Relaxed structures: I4/mmm In(101) on Fd-3m PrMg2(111)

13 cells of In(101) on 4 of PrMg2(111), with [2-1-2] along [10-1]; the film is strained by +3.1% and +2.4% in the plane and −4.6% along its normal. The learned potential PET-MAD placed the film on the substrate, for up to three pairs of terminations. DFT then relaxed up to 6 Å on each side of the interface, with the rest of the substrate held and the rest of the film rigid, and the same atoms of each slab alone.

The interface (In65Mg48Pr24), relaxed in r2SCAN+rVV10:
137
Lattice="12.2881 0 0 -6.1441 10.6418 0 0 0 38.4" pbc="T T F"
Mg 1.529 0.885 6.607
Mg 4.587 0.884 6.605
Mg 7.673 0.885 6.607
Mg 10.731 0.884 6.605
Mg 3.059 3.533 6.61
Mg 9.204 3.533 6.61
Mg -1.543 6.206 6.607
Mg 1.515 6.205 6.605
Mg 4.601 6.206 6.607
Mg 7.659 6.205 6.605
Mg -0.012 8.854 6.61
Mg 6.132 8.854 6.61
Pr -0.014 3.541 8.417
Pr 6.13 3.541 8.417
Pr -3.086 8.862 8.417
Pr 3.058 8.862 8.417
Mg 3.067 1.768 9.072
Mg 9.211 1.768 9.072
Mg -0.005 7.089 9.072
Mg 6.139 7.089 9.072
Pr 6.138 0.003 9.618
Pr 12.282 0.003 9.618
Pr 3.066 5.324 9.618
Pr 9.21 5.324 9.618
Mg 3.072 0 11.562
Mg 9.216 0 11.562
Mg -1.536 2.66 11.562
Mg 1.536 2.66 11.562
Mg 4.608 2.66 11.562
Mg 7.68 2.66 11.562
Mg 0 5.321 11.562
Mg 6.144 5.321 11.562
Mg -4.608 7.981 11.562
Mg -1.536 7.981 11.562
Mg 1.536 7.981 11.562
Mg 4.608 7.981 11.562
Pr 0 0 13.443
Pr 6.144 0 13.443
Pr -3.072 5.321 13.443
Pr 3.072 5.321 13.443
Mg 0 3.547 14.07
Mg 6.144 3.547 14.07
Mg -3.072 8.868 14.07
Mg 3.072 8.868 14.07
Pr 3.085 1.768 14.627
Pr 9.218 1.777 14.627
Pr 0.006 7.102 14.626
Pr 6.152 7.093 14.634
Mg 0.001 1.797 16.578
Mg 6.152 1.8 16.576
Mg -1.519 4.437 16.57
Mg 1.512 4.431 16.583
Mg 4.615 4.422 16.562
Mg 7.664 4.428 16.576
Mg -3.077 7.123 16.578
Mg 3.061 7.114 16.58
Mg -4.588 9.753 16.582
Mg -1.55 9.757 16.585
Mg 1.557 9.754 16.57
Mg 4.594 9.752 16.58
Pr 3.07 1.779 18.407
Pr 9.251 1.781 18.402
Pr -0.011 7.1 18.392
Pr 6.128 7.079 18.36
Mg 0.007 0.021 18.976
Mg 6.197 0.028 18.971
Mg -3.057 5.341 18.966
Mg 3.05 5.311 18.976
Pr 6.143 3.539 19.909
Pr -0.016 3.573 20.006
Pr -3.08 8.899 19.98
Pr 3.068 8.858 19.998
In 6.191 8.805 21.247
In 4.621 0.929 21.298
In 9.209 3.544 21.27
In 1.498 6.227 21.326
In 4.603 6.174 21.332
In 7.639 6.181 21.289
In -0.024 8.895 21.272
In 1.546 0.926 21.354
In 7.723 0.917 21.366
In 10.75 0.897 21.36
In 3.084 3.539 21.37
In -1.56 6.258 21.366
In 4.173 8.984 23.456
In 7.391 4.294 23.832
In 1.441 8.255 23.79
In -4.099 9.852 23.783
In 5.051 2.406 24.016
In -1.836 3.59 24.019
In -1.051 9.998 23.997
In 1.909 2.678 24.116
In 0.517 5.387 24.061
In -2.486 7.085 24.123
In 3.931 5.456 24.195
In 6.575 7.286 24.152
In 11.687 0.81 24.331
In 8.217 1.085 24.278
In 9.801 0.059 26.778
In 6.493 0.878 26.778
In 3.184 1.696 26.778
In -0.124 2.515 26.778
In 8.856 3.333 26.778
In 5.547 4.152 26.778
In 2.239 4.971 26.778
In -1.069 5.789 26.778
In 7.91 6.608 26.778
In 4.602 7.426 26.778
In 1.294 8.245 26.778
In -2.015 9.064 26.778
In -5.323 9.882 26.778
In 4.626 0.336 29.297
In 1.318 1.155 29.297
In 10.298 1.973 29.297
In 6.989 2.792 29.297
In 3.681 3.61 29.297
In 0.373 4.429 29.297
In -2.936 5.248 29.297
In 6.044 6.066 29.297
In 2.736 6.885 29.297
In -0.572 7.703 29.297
In -3.881 8.522 29.297
In 5.099 9.341 29.297
In 1.791 10.159 29.297
In 11.723 0.617 31.93
In 8.415 1.436 31.93
In 5.106 2.255 31.93
In 1.798 3.073 31.93
In -1.51 3.892 31.93
In 7.47 4.71 31.93
In 4.161 5.529 31.93
In 0.853 6.348 31.93
In -2.455 7.166 31.93
In 6.524 7.985 31.93
In 3.216 8.803 31.93
In -0.092 9.622 31.93
In -3.401 10.441 31.93

The strained slab of I4/mmm In(101) alone (In65), relaxed in r2SCAN+rVV10:
65
Lattice="12.2881 0 0 -6.1441 10.6418 0 0 0 24" pbc="T T F"
In 4.635 0.303 6.853
In 1.327 1.121 6.853
In 10.306 1.94 6.853
In 6.998 2.759 6.853
In 3.69 3.577 6.853
In 0.381 4.396 6.853
In -2.927 5.214 6.853
In 6.053 6.033 6.853
In 2.744 6.852 6.853
In -0.564 7.67 6.853
In -3.872 8.489 6.853
In 5.107 9.307 6.853
In 1.799 10.126 6.853
In 11.737 0.574 9.483
In 8.429 1.393 9.483
In 5.121 2.211 9.483
In 1.812 3.03 9.483
In -1.496 3.849 9.483
In 7.484 4.667 9.483
In 4.175 5.486 9.483
In 0.867 6.304 9.483
In -2.441 7.123 9.483
In 6.539 7.942 9.483
In 3.23 8.76 9.483
In -0.078 9.579 9.483
In -3.386 10.397 9.483
In 9.862 0.037 11.995
In 6.554 0.855 11.995
In 3.245 1.674 11.995
In -0.063 2.493 11.995
In 8.917 3.311 11.995
In 5.609 4.13 11.995
In 2.3 4.948 11.995
In -1.008 5.767 11.995
In 7.972 6.586 11.995
In 4.663 7.404 11.995
In 1.355 8.223 11.995
In -1.953 9.041 11.995
In -5.262 9.86 11.995
In 4.688 0.314 14.514
In 1.379 1.132 14.514
In 10.359 1.951 14.514
In 7.051 2.77 14.514
In 3.742 3.588 14.514
In 0.434 4.407 14.514
In -2.874 5.225 14.514
In 6.105 6.044 14.514
In 2.797 6.863 14.514
In -0.511 7.681 14.514
In -3.82 8.5 14.514
In 5.16 9.318 14.514
In 1.852 10.137 14.514
In 11.784 0.595 17.147
In 8.476 1.414 17.147
In 5.168 2.232 17.147
In 1.859 3.051 17.147
In -1.449 3.87 17.147
In 7.531 4.688 17.147
In 4.222 5.507 17.147
In 0.914 6.325 17.147
In -2.394 7.144 17.147
In 6.585 7.963 17.147
In 3.277 8.781 17.147
In -0.031 9.6 17.147
In -3.34 10.418 17.147

The interface (In65Mg48Pr24), relaxed in r2SCAN+rVV10:
137
Lattice="12.2881 0 0 -6.1441 10.6418 0 0 0 40.32" pbc="T T F"
Pr 3.063 1.764 7.357
Pr 9.207 1.764 7.357
Pr -0.009 7.085 7.357
Pr 6.135 7.085 7.357
Mg 3.065 5.316 7.692
Mg 9.209 5.316 7.692
Mg -0.007 10.637 7.692
Mg 6.137 10.637 7.692
Pr 0.002 3.548 8.46
Pr 6.146 3.548 8.46
Pr -3.07 8.869 8.46
Pr 3.074 8.869 8.46
Mg 1.535 0.886 10.308
Mg 4.605 0.883 10.313
Mg 7.679 0.886 10.308
Mg 10.749 0.883 10.313
Mg 3.073 3.546 10.308
Mg 9.217 3.546 10.308
Mg -1.537 6.207 10.308
Mg 1.533 6.204 10.313
Mg 4.607 6.207 10.308
Mg 7.678 6.204 10.313
Mg 0.001 8.867 10.308
Mg 6.145 8.867 10.308
Pr 0 3.547 12.206
Pr 6.144 3.547 12.206
Pr -3.072 8.868 12.206
Pr 3.072 8.868 12.206
Mg 3.072 1.774 12.833
Mg 9.216 1.774 12.833
Mg 0 7.095 12.833
Mg 6.144 7.095 12.833
Pr 0 0 13.46
Pr 6.144 0 13.46
Pr -3.072 5.321 13.46
Pr 3.072 5.321 13.46
Mg 3.072 0 15.341
Mg 9.216 0 15.341
Mg -1.536 2.66 15.341
Mg 1.536 2.66 15.341
Mg 4.608 2.66 15.341
Mg 7.68 2.66 15.341
Mg 0 5.321 15.341
Mg 6.144 5.321 15.341
Mg -4.608 7.981 15.341
Mg -1.536 7.981 15.341
Mg 1.536 7.981 15.341
Mg 4.608 7.981 15.341
Pr 6.168 0.014 17.235
Pr 3.059 5.314 17.199
Pr -6.105 10.626 17.234
Pr -3.058 5.307 17.348
Mg 3.101 8.881 17.831
Mg 6.159 3.545 17.853
Mg -0.024 3.55 17.862
Mg -3.04 8.841 17.868
Pr 3.042 1.782 18.42
Pr -0.01 7.124 18.427
Pr 6.167 7.105 18.446
Pr 9.211 1.787 18.463
Mg 4.506 4.447 20.232
Mg 3.121 7.081 20.234
Mg 0.037 1.728 20.294
Mg 6.125 1.778 20.324
Mg 1.5 4.498 20.284
Mg 4.726 9.694 20.299
Mg -4.569 9.753 20.339
Mg -1.457 9.764 20.282
Mg 1.598 9.861 20.33
Mg 7.559 4.528 20.385
Mg -1.625 4.369 20.482
Mg -3.082 7.084 20.45
In 9.571 1.406 21.731
In 3.064 1.71 21.724
In 5.969 7.028 21.71
In 0.441 7.393 21.658
In 0.208 3.37 22.827
In 5.546 3.499 22.803
In 2.889 5.383 22.812
In 3.189 8.802 22.832
In 6.068 0.11 22.868
In -2.917 9.106 22.851
In -5.977 10.568 22.896
In 8.609 3.827 23.066
In -1.723 6.143 23.095
In 5.731 6.518 24.676
In 4.086 0.757 25.092
In 10.12 2.062 25.075
In -0.631 8.206 25.131
In 1.121 1.637 25.252
In 3.473 3.866 25.313
In 2.424 7.126 25.31
In 4.768 9.601 25.337
In 1.66 10.493 25.25
In 6.729 3.018 25.442
In -0.044 4.852 25.392
In -4.346 8.806 25.366
In 8.758 5.727 25.452
In 2.403 0.067 27.842
In 11.383 0.885 27.842
In 8.074 1.704 27.842
In 4.766 2.523 27.842
In 1.458 3.341 27.842
In -1.851 4.16 27.842
In 7.129 4.978 27.842
In 3.821 5.797 27.842
In 0.512 6.616 27.842
In -2.796 7.434 27.842
In 6.184 8.253 27.842
In 2.876 9.071 27.842
In -0.433 9.89 27.842
In 9.517 0.344 30.361
In 6.208 1.162 30.361
In 2.9 1.981 30.361
In -0.408 2.8 30.361
In 8.571 3.618 30.361
In 5.263 4.437 30.361
In 1.955 5.255 30.361
In -1.354 6.074 30.361
In 7.626 6.893 30.361
In 4.318 7.711 30.361
In 1.009 8.53 30.361
In -2.299 9.348 30.361
In -5.607 10.167 30.361
In 4.325 0.625 32.994
In 1.017 1.444 32.994
In 9.996 2.262 32.994
In 6.688 3.081 32.994
In 3.38 3.9 32.994
In 0.072 4.718 32.994
In 9.051 5.537 32.994
In 5.743 6.355 32.994
In 2.435 7.174 32.994
In -0.874 7.993 32.994
In -4.182 8.811 32.994
In 4.798 9.63 32.994
In 1.489 10.448 32.994
